Relaxed point defects in InN (P63mc)

Each is one defect in a periodic cell, named by the atoms that it adds and removes. Nearby atoms may have rearranged, and its site needn't be the most stable one. Unless it was free, the lattice is the bulk crystal's, which may come from another functional.

One interstitial Cu atom (CuIn24N24), relaxed in r2SCAN with the lattice free:
49
Lattice="-3.5608 -6.1675 5.7753 -7.1217 0 -5.7753 3.5608 -6.1675 -5.7753" pbc="T T T"
In -5.323 -5.171 -8.658
N -3.566 -8.217 -6.506
N -5.391 -5.18 -6.492
N -1.785 -5.118 -6.5
In -5.368 -7.232 -5.809
In -1.783 -7.201 -5.807
In -5.34 -1.053 -5.807
In -3.689 -4.201 -5.68
In 0.117 -4.197 -5.68
N -7.132 -10.306 -3.632
N -3.557 -10.294 -3.632
N -5.355 -7.204 -3.632
N -1.773 -7.192 -3.627
N 1.78 -7.213 -3.605
N -7.133 -4.133 -3.605
N -5.338 -1.067 -3.627
N -3.582 -4.136 -3.546
N 0.007 -4.136 -3.546
In -5.34 -11.356 -2.971
In -7.161 -8.23 -2.971
In -3.543 -8.217 -2.971
In -1.787 -11.294 -2.883
In -0.002 -8.235 -2.913
In -5.373 -5.171 -2.883
In -1.788 -5.157 -2.882
In -7.127 -2.079 -2.913
In -3.568 -2.071 -2.882
In -0.006 -2.072 -2.882
Cu -5.348 -9.268 -1.228
N -1.745 -11.349 -0.716
N -7.097 -8.261 -0.725
N -3.602 -8.257 -0.725
N -0.028 -8.25 -0.731
N -8.889 -5.169 -0.731
N -1.808 -5.161 -0.711
N -5.347 -5.107 -0.716
N -3.561 -2.052 -0.711
N 0.008 -2.088 -0.711
In 0.021 -10.303 -0.034
In -1.799 -7.214 -0.031
In -7.136 -4.101 -0.034
In -3.563 -4.1 -0.007
In -0.033 -4.138 -0.007
In -1.765 -1.062 -0.007
In -5.35 -7.071 0.096
N -1.812 -7.209 2.148
N -5.348 -7.196 2.229
N -3.57 -4.122 2.17
In -1.794 -5.154 2.863
